Relaxed structures: I41md TaP(101) on P63mc AlN(10-10)

3 cells of TaP(101) on 4 of AlN(10-10), with [13-1] along [2-42-3]; the film is strained by +4.9% and −0.1% in the plane and −1.3% along its normal. The learned potential PET-MAD placed the film on the substrate, for up to three pairs of terminations. DFT then relaxed up to 6 Å on each side of the interface, with the rest of the substrate held and the rest of the film rigid, and the same atoms of each slab alone.

The interface (56 Al, 56 N, 24 P and 24 Ta atoms), relaxed in r2SCAN+rVV10:
160
Lattice="6.2031 4.9718 0 -6.2031 4.9718 0 0 0 44.8" pbc="T T F"
N -3.103 3.088 7.179
N -0.002 3.088 7.179
N 3.1 3.088 7.179
N -0.002 8.06 7.179
Al -3.104 4.838 7.375
Al -0.003 4.838 7.375
Al 3.099 4.838 7.375
Al -0.003 9.81 7.375
Al -1.552 2.504 7.946
Al 1.55 2.504 7.946
Al -1.552 7.476 7.946
Al 1.55 7.476 7.946
N -4.655 5.576 8.008
N -1.553 5.576 8.008
N 1.548 5.576 8.008
N 4.65 5.576 8.008
N -1.552 3.065 9.819
N 1.55 3.065 9.819
N -1.552 8.037 9.819
N 1.55 8.037 9.819
Al -4.654 4.949 9.855
Al -1.552 4.949 9.855
Al 1.55 4.949 9.855
Al 4.651 4.949 9.855
N -0.002 0.586 10.705
Al -3.103 2.49 10.701
Al -0.001 2.49 10.701
Al 3.1 2.489 10.701
N -3.103 5.558 10.705
N -0.002 5.558 10.705
N 3.1 5.558 10.705
Al -0.001 7.461 10.701
N -3.102 3.066 12.499
N 0 3.066 12.499
N 3.102 3.066 12.499
Al -3.102 4.963 12.499
Al 0 4.963 12.499
Al 3.102 4.963 12.499
N 0 8.038 12.499
Al 0 9.935 12.499
Al -1.551 2.478 13.395
Al 1.551 2.478 13.395
N -4.652 5.552 13.395
N -1.551 5.552 13.395
N 1.551 5.552 13.395
N 4.652 5.552 13.395
Al -1.551 7.449 13.395
Al 1.551 7.449 13.395
N -1.551 3.066 15.185
N 1.551 3.066 15.185
Al -4.652 4.963 15.185
Al -1.551 4.963 15.185
Al 1.551 4.963 15.185
Al 4.652 4.963 15.185
N -1.551 8.038 15.185
N 1.551 8.038 15.185
N 0 0.58 16.081
Al 0 2.478 16.081
N -3.102 5.552 16.081
N 0 5.552 16.081
N 3.102 5.552 16.081
Al -3.102 7.449 16.081
Al 0 7.449 16.081
Al 3.102 7.449 16.081
N -3.102 3.066 17.872
N 0 3.066 17.872
N 3.102 3.066 17.872
Al -3.102 4.963 17.872
Al 0 4.963 17.872
Al 3.102 4.963 17.872
N 0 8.038 17.872
Al 0 9.935 17.872
Al -1.551 2.478 18.767
Al 1.551 2.478 18.767
N -4.652 5.552 18.767
N -1.551 5.552 18.767
N 1.551 5.552 18.767
N 4.652 5.552 18.767
Al -1.551 7.449 18.767
Al 1.551 7.449 18.767
N -1.543 3.07 20.545
N -1.545 8.046 20.549
N 1.548 3.067 20.554
Al -4.668 4.963 20.572
Al -1.551 4.972 20.559
Al 1.543 4.97 20.57
Al 4.658 4.964 20.567
N 1.535 8.04 20.556
Al -0.001 2.456 21.431
N -3.11 5.566 21.443
Al 3.102 7.447 21.411
Al -3.089 7.457 21.432
N -0.008 0.558 21.529
N -0.009 5.581 21.475
N 3.106 5.555 21.453
Al -0.017 7.48 21.482
N -3.131 3.088 23.158
N 0.014 3.099 23.18
N 3.171 3.087 23.207
Al -3.135 4.962 23.221
Al -0.053 4.952 23.25
Al 3.18 4.974 23.253
N -0.033 8.034 23.318
Al 6.134 5.001 23.406
Al 1.575 2.627 24.035
Al -1.532 2.642 24.112
N 1.553 5.461 24.107
N -4.644 5.7 24.141
Al 1.566 7.405 24.059
N -1.603 5.385 24.19
N 4.591 5.735 24.231
Al -1.563 7.334 24.287
P 1.817 4.785 25.817
P -4.313 6.024 25.908
P 2.198 7.922 26.206
Ta -2.135 4.732 26.302
Ta 3.994 6.076 26.359
Ta 3.509 2.981 26.664
Ta 0.557 2.948 27.129
Ta 0.563 6.328 27.337
Ta 0.542 9.491 27.344
P -1.786 2.938 28.169
P -1.817 6.242 28.238
P 4.397 4.616 28.286
P 1.042 1.281 29.057
P 1.048 4.59 29.051
P 1.057 7.91 29.178
Ta 2.936 2.931 29.562
Ta -3.241 4.589 29.554
Ta 2.96 6.26 29.558
Ta -0.403 2.942 30.344
Ta -0.418 6.235 30.376
Ta -0.411 9.582 30.386
P -2.765 2.937 31.411
P 3.438 4.594 31.411
P -2.765 6.252 31.411
P 0.084 1.281 32.231
P 0.084 4.595 32.231
P 0.084 7.91 32.231
Ta 1.975 2.939 32.675
Ta -4.229 4.597 32.675
Ta 1.975 6.254 32.675
Ta -1.348 2.938 33.528
Ta 4.855 4.595 33.528
Ta -1.348 6.252 33.528
P 2.452 4.597 34.477
P -3.751 6.254 34.477
P 2.452 7.912 34.477
P -0.87 1.281 35.455
P -0.87 4.596 35.455
P -0.87 7.91 35.455
Ta 1.09 2.94 35.874
Ta -5.113 4.597 35.874
Ta 1.09 6.254 35.874
Ta -2.471 2.938 36.489
Ta 3.732 4.595 36.489
Ta -2.472 6.252 36.489
P 1.671 4.598 37.698
P -4.532 6.256 37.698
P 1.671 7.913 37.698

The strained slab of I41md TaP(101) alone (24 P and 24 Ta atoms), relaxed in r2SCAN+rVV10:
48
Lattice="6.2031 4.9718 0 -6.2031 4.9718 0 0 0 25.6" pbc="T T F"
P 1.873 4.644 6.914
P -4.33 6.301 6.915
P 1.873 7.958 6.915
Ta 3.604 2.986 7.565
Ta -2.599 4.643 7.565
Ta 3.604 6.301 7.565
Ta 0.501 2.987 8.224
Ta -5.702 4.644 8.225
Ta 0.501 6.301 8.225
P -1.858 2.986 9.241
P 4.345 4.644 9.241
P -1.858 6.301 9.241
P 0.966 1.329 10.068
P 0.966 4.644 10.068
P 0.966 7.958 10.068
Ta 2.881 2.986 10.525
Ta -3.322 4.643 10.525
Ta 2.881 6.301 10.525
Ta -0.49 2.986 11.353
Ta 5.713 4.643 11.353
Ta -0.49 6.301 11.353
P -2.85 2.985 12.396
P 3.354 4.642 12.396
P -2.85 6.3 12.396
P -0.001 1.329 13.216
P -0.001 4.643 13.216
P -0.001 7.958 13.216
Ta 1.89 2.987 13.659
Ta -4.313 4.645 13.659
Ta 1.89 6.302 13.659
Ta -1.433 2.986 14.512
Ta 4.77 4.643 14.512
Ta -1.433 6.3 14.512
P 2.368 4.645 15.461
P -3.835 6.302 15.461
P 2.368 7.96 15.461
P -0.954 1.329 16.44
P -0.954 4.644 16.44
P -0.954 7.958 16.44
Ta 1.006 2.988 16.858
Ta -5.197 4.645 16.858
Ta 1.006 6.303 16.858
Ta -2.556 2.986 17.473
Ta 3.647 4.643 17.473
Ta -2.556 6.3 17.473
P 1.587 1.332 18.682
P 1.587 4.646 18.682
P 1.587 7.961 18.682

The interface (56 Al, 56 N, 24 P and 24 Ta atoms), relaxed in r2SCAN+rVV10:
160
Lattice="6.2031 4.9718 0 -6.2031 4.9718 0 0 0 43.2" pbc="T T F"
N -3.103 3.088 6.622
N -0.002 3.088 6.622
N 3.1 3.088 6.622
N -0.002 8.06 6.622
Al -3.104 4.838 6.818
Al -0.003 4.838 6.818
Al 3.099 4.838 6.818
Al -0.003 9.81 6.818
Al -1.552 2.504 7.388
Al 1.55 2.504 7.388
Al -1.552 7.476 7.388
Al 1.55 7.476 7.388
N -4.655 5.576 7.451
N -1.553 5.576 7.451
N 1.548 5.576 7.451
N 4.65 5.576 7.451
N -1.552 3.065 9.261
N 1.55 3.065 9.261
Al -4.654 4.949 9.297
Al -1.552 4.949 9.297
Al 1.55 4.949 9.297
Al 4.651 4.949 9.297
N -1.552 8.037 9.261
N 1.55 8.037 9.261
N -0.002 0.586 10.147
Al -3.103 2.49 10.143
Al -0.001 2.49 10.143
Al 3.1 2.489 10.143
N -3.103 5.558 10.147
N -0.002 5.558 10.147
N 3.1 5.558 10.147
Al -0.001 7.461 10.143
N -3.102 3.066 11.942
N 0 3.066 11.942
N 3.102 3.066 11.942
Al -3.102 4.963 11.942
Al 0 4.963 11.942
Al 3.102 4.963 11.942
N 0 8.038 11.942
Al 0 9.935 11.942
Al -1.551 2.478 12.837
Al 1.551 2.478 12.837
N -4.652 5.552 12.837
N -1.551 5.552 12.837
N 1.551 5.552 12.837
N 4.652 5.552 12.837
Al -1.551 7.449 12.837
Al 1.551 7.449 12.837
N -1.551 3.066 14.628
N 1.551 3.066 14.628
Al -4.652 4.963 14.628
Al -1.551 4.963 14.628
Al 1.551 4.963 14.628
Al 4.652 4.963 14.628
N -1.551 8.038 14.628
N 1.551 8.038 14.628
N 0 0.58 15.523
Al 0 2.478 15.523
N -3.102 5.552 15.523
N 0 5.552 15.523
N 3.102 5.552 15.523
Al -3.102 7.449 15.523
Al 0 7.449 15.523
Al 3.102 7.449 15.523
N -3.102 3.066 17.314
N 0 3.066 17.314
N 3.102 3.066 17.314
Al -3.102 4.963 17.314
Al 0 4.963 17.314
Al 3.102 4.963 17.314
N 0 8.038 17.314
Al 0 9.935 17.314
Al -1.551 2.478 18.209
Al 1.551 2.478 18.209
N -4.652 5.552 18.209
N -1.551 5.552 18.209
N 1.551 5.552 18.209
N 4.652 5.552 18.209
Al -1.551 7.449 18.209
Al 1.551 7.449 18.209
N -1.54 3.065 20.002
N 1.561 3.07 19.994
Al -4.642 4.97 20.012
Al -1.536 4.96 20.002
Al 1.552 4.969 20.011
Al 4.659 4.961 19.997
N -1.546 8.035 20.006
N 1.543 8.039 20.003
N -0.007 0.592 20.884
Al 0.023 2.486 20.892
N -0.005 5.538 20.925
N -3.068 5.551 20.892
N 3.12 5.556 20.885
Al -3.102 7.441 20.889
Al -0.002 7.432 20.907
Al 3.099 7.449 20.876
N -3.083 3.073 22.66
N 0.042 3.074 22.707
N 3.053 3.099 22.676
Al -6.121 4.95 22.669
Al -3.082 4.962 22.705
Al 3.038 4.977 22.683
N -0.013 8.062 22.697
Al 0.065 4.986 22.766
Al -1.532 2.43 23.446
N -4.611 5.532 23.445
N 1.581 5.647 23.51
Al -1.596 7.612 23.542
Al 1.567 2.366 23.602
N 4.684 5.477 23.575
N -1.516 5.686 23.611
Al 1.548 7.465 23.581
P 4.587 4.863 25.248
P -1.638 5.997 25.341
P -1.667 3.037 25.584
P 1.238 7.958 25.964
P 1.256 1.471 26.081
P 1.266 4.601 26.093
Ta 3.184 3.009 26.411
Ta -3.154 4.642 26.69
Ta 3.097 6.311 26.671
Ta -0.126 6.294 27.313
Ta -0.134 9.663 27.267
Ta -0.138 3.022 27.483
P 3.728 4.633 28.395
P -2.486 6.357 28.396
P -2.496 3 28.464
P 0.366 1.334 29.23
P 0.371 4.685 29.25
P 0.368 7.987 29.189
Ta 2.273 3.008 29.697
Ta -3.941 4.668 29.696
Ta 2.266 6.316 29.697
Ta -1.084 3.013 30.525
Ta 5.119 4.67 30.525
Ta -1.084 6.327 30.525
P -3.462 3.002 31.556
P 2.741 4.659 31.556
P -3.462 6.316 31.556
P -0.662 1.351 32.382
P -0.662 4.666 32.382
P -0.662 7.98 32.382
Ta 1.242 3.007 32.779
Ta -4.961 4.664 32.779
Ta 1.242 6.322 32.779
Ta -2.06 3.007 33.716
Ta 4.143 4.664 33.716
Ta -2.06 6.321 33.716
P 1.731 4.665 34.544
P -4.473 6.323 34.544
P 1.731 7.98 34.544
P -1.581 1.35 35.726
P -1.581 4.665 35.726
P -1.581 7.979 35.726
Ta 0.481 3.008 35.926
Ta -5.722 4.665 35.926
Ta 0.481 6.322 35.926
Ta -3.376 3.008 36.609
Ta 2.827 4.665 36.609
Ta -3.376 6.322 36.609

The strained slab of I41md TaP(101) alone (24 P and 24 Ta atoms), relaxed in r2SCAN+rVV10:
48
Lattice="6.2031 4.9718 0 -6.2031 4.9718 0 0 0 25.6" pbc="T T F"
P -1.468 2.985 7.18
P 4.735 4.643 7.18
P -1.468 6.3 7.18
P 1.414 1.328 7.89
P 1.414 4.643 7.89
P 1.414 7.957 7.891
Ta 3.281 2.985 8.396
Ta -2.922 4.643 8.396
Ta 3.281 6.3 8.396
Ta -0.022 2.985 9.111
Ta -0.022 6.299 9.111
Ta -0.022 9.614 9.111
P -2.385 2.984 10.246
P 3.818 4.642 10.246
P -2.385 6.299 10.246
P 0.442 1.328 11.049
P 0.442 4.643 11.05
P 0.442 7.957 11.05
Ta 2.362 2.983 11.538
Ta -3.841 4.64 11.538
Ta 2.362 6.297 11.538
Ta -0.983 2.988 12.357
Ta 5.22 4.646 12.357
Ta -0.983 6.303 12.357
P -3.361 2.977 13.388
P 2.842 4.635 13.388
P -3.361 6.292 13.388
P -0.562 1.327 14.214
P -0.562 4.641 14.214
P -0.562 7.956 14.214
Ta 1.343 2.982 14.611
Ta -4.86 4.639 14.611
Ta 1.343 6.297 14.611
Ta -1.959 2.982 15.548
Ta 4.244 4.639 15.548
Ta -1.959 6.297 15.548
P 1.831 4.641 16.376
P -4.372 6.298 16.376
P 1.831 7.955 16.376
P -1.481 1.325 17.558
P -1.481 4.64 17.558
P -1.481 7.955 17.558
Ta 0.582 2.983 17.758
Ta -5.621 4.641 17.758
Ta 0.582 6.298 17.758
Ta -3.276 2.983 18.441
Ta 2.927 4.641 18.441
Ta -3.276 6.298 18.441
